Relaxed structures: Sc7Co2Se2

Films of Sc7Co2Se2 with (010) faces were cut to different thicknesses. Each has the bulk's composition, and bare surfaces. Indices refer to the conventional cell of the ordered crystal (Imm2). The in-plane lattice was held at the bulk's, and all atoms relaxed.

Sc7Co2Se2 (Imm2), relaxed in PBEsol:
{"group": "Imm2", "cell": {"a": 3.524, "b": 13.824, "c": 8.475}, "sites": [["Co", "4d", 0, 0.237, 0.0693], ["Sc", "2a", 0, 0, 0.0026], ["Sc", "4d", 0, 0.1257, 0.5873], ["Sc", "4d", 0, 0.3154, 0.3763], ["Sc", "4d", 0, 0.3579, 0.7403], ["Se", "2a", 0, 0, 0.3383], ["Se", "2b", 0, 0.5, 0.2452]]}

The (010) surface of Sc7Co2Se2 (Imm2), 6.9 Å film, relaxed in r2SCAN:
11
Lattice="3.568 0 0 0 8.621 0 0 0 19.5533" pbc="T T F"
Sc 0 5.354 7.069
Co 1.784 3.788 7.276
Sc 0 2.168 7.8
Sc 1.784 7.864 8.089
Se 1.784 1.329 9.777
Sc 1.784 4.338 9.777
Se 0 6.568 9.777
Sc 1.784 7.864 11.464
Sc 0 2.168 11.754
Co 1.784 3.788 12.277
Sc 0 5.354 12.485

The (010) surface of Sc7Co2Se2 (Imm2), 6.9 Å film, relaxed in PBEsol:
11
Lattice="3.5235 0 0 0 8.475 0 0 0 19.5533" pbc="T T F"
Sc 0 5.29 7.099
Co 1.762 3.722 7.281
Sc 0 2.113 7.81
Sc 1.762 7.731 8.126
Se 1.762 1.333 9.777
Sc 1.762 4.242 9.777
Se 0 6.442 9.777
Sc 1.762 7.731 11.428
Sc 0 2.113 11.744
Co 1.762 3.722 12.273
Sc 0 5.29 12.455

The (010) surface of Sc7Co2Se2 (Imm2), 13.8 Å film, relaxed in r2SCAN:
22
Lattice="3.568 0 0 0 8.621 0 0 0 26.4654" pbc="T T F"
Sc 0 5.392 7.03
Co 1.784 3.787 7.223
Sc 0 2.163 7.808
Sc 1.784 7.91 8.057
Sc 1.784 4.319 9.622
Se 0 6.544 9.686
Se 1.784 1.349 9.797
Sc 1.784 7.837 11.534
Sc 0 2.224 11.76
Sc 0 5.34 12.301
Co 1.784 3.72 13.088
Co 0 8.03 13.377
Sc 1.784 1.03 14.164
Sc 1.784 6.534 14.705
Sc 0 3.527 14.932
Se 0 5.659 16.668
Sc 0 0.008 16.843
Se 1.784 2.233 16.779
Sc 0 3.6 18.408
Sc 1.784 6.474 18.657
Co 0 8.097 19.242
Sc 1.784 1.081 19.436

The (010) surface of Sc7Co2Se2 (Imm2), 13.8 Å film, relaxed in PBEsol:
22
Lattice="3.5235 0 0 0 8.475 0 0 0 26.4654" pbc="T T F"
Sc 0 5.32 7.09
Co 1.762 3.721 7.28
Sc 0 2.104 7.837
Sc 1.762 7.784 8.107
Sc 1.762 4.235 9.672
Se 0 6.434 9.717
Se 1.762 1.355 9.823
Sc 1.762 7.707 11.524
Sc 0 2.167 11.783
Sc 0 5.251 12.296
Co 1.762 3.651 13.091
Co 0 7.888 13.374
Sc 1.762 1.014 14.169
Sc 1.762 6.404 14.682
Sc 0 3.469 14.941
Se 0 5.593 16.642
Se 1.762 2.196 16.748
Sc 0 8.472 16.794
Sc 0 3.546 18.359
Sc 1.762 6.342 18.629
Co 0 7.959 19.185
Sc 1.762 1.082 19.375

The (010) surface of Sc7Co2Se2 (Imm2), 20.7 Å film, relaxed in r2SCAN:
33
Lattice="3.568 0 0 0 8.621 0 0 0 33.3774" pbc="T T F"
Sc 0 5.402 7.011
Co 1.784 3.797 7.196
Sc 0 2.175 7.791
Sc 1.784 7.92 8.037
Sc 1.784 4.329 9.6
Se 0 6.551 9.666
Se 1.784 1.353 9.776
Sc 1.784 7.841 11.513
Sc 0 2.254 11.722
Sc 0 5.36 12.287
Co 1.784 3.73 13.05
Co 0 7.997 13.386
Sc 1.784 1.038 14.109
Sc 1.784 6.532 14.717
Sc 0 3.536 14.922
Se 1.784 2.176 16.689
Se 0 5.669 16.689
Sc 0 8.586 16.689
Sc 0 3.536 18.455
Sc 1.784 6.532 18.661
Sc 1.784 1.038 19.268
Co 0 7.997 19.992
Co 1.784 3.73 20.327
Sc 0 5.36 21.091
Sc 0 2.254 21.655
Sc 1.784 7.841 21.865
Se 1.784 1.353 23.601
Se 0 6.551 23.712
Sc 1.784 4.329 23.778
Sc 1.784 7.92 25.34
Sc 0 2.175 25.587
Co 1.784 3.797 26.182
Sc 0 5.402 26.366

The (010) surface of Sc7Co2Se2 (Imm2), 20.7 Å film, relaxed in PBEsol:
33
Lattice="3.5235 0 0 0 8.475 0 0 0 33.3774" pbc="T T F"
Sc 0 5.327 7.09
Co 1.762 3.729 7.276
Sc 0 2.113 7.836
Sc 1.762 7.792 8.105
Sc 1.762 4.242 9.671
Se 0 6.439 9.714
Se 1.762 1.361 9.821
Sc 1.762 7.711 11.52
Sc 0 2.189 11.775
Sc 0 5.273 12.304
Co 1.762 3.664 13.071
Co 0 7.863 13.39
Sc 1.762 1.019 14.145
Sc 1.762 6.412 14.716
Sc 0 3.486 14.95
Se 1.762 2.145 16.689
Se 0 5.599 16.689
Sc 0 8.44 16.689
Sc 0 3.486 18.427
Sc 1.762 6.412 18.662
Sc 1.762 1.019 19.233
Co 0 7.863 19.988
Co 1.762 3.664 20.306
Sc 0 5.273 21.073
Sc 0 2.189 21.602
Sc 1.762 7.711 21.857
Se 1.762 1.361 23.557
Sc 1.762 4.242 23.707
Se 0 6.439 23.663
Sc 1.762 7.792 25.272
Sc 0 2.113 25.542
Co 1.762 3.729 26.101
Sc 0 5.327 26.287
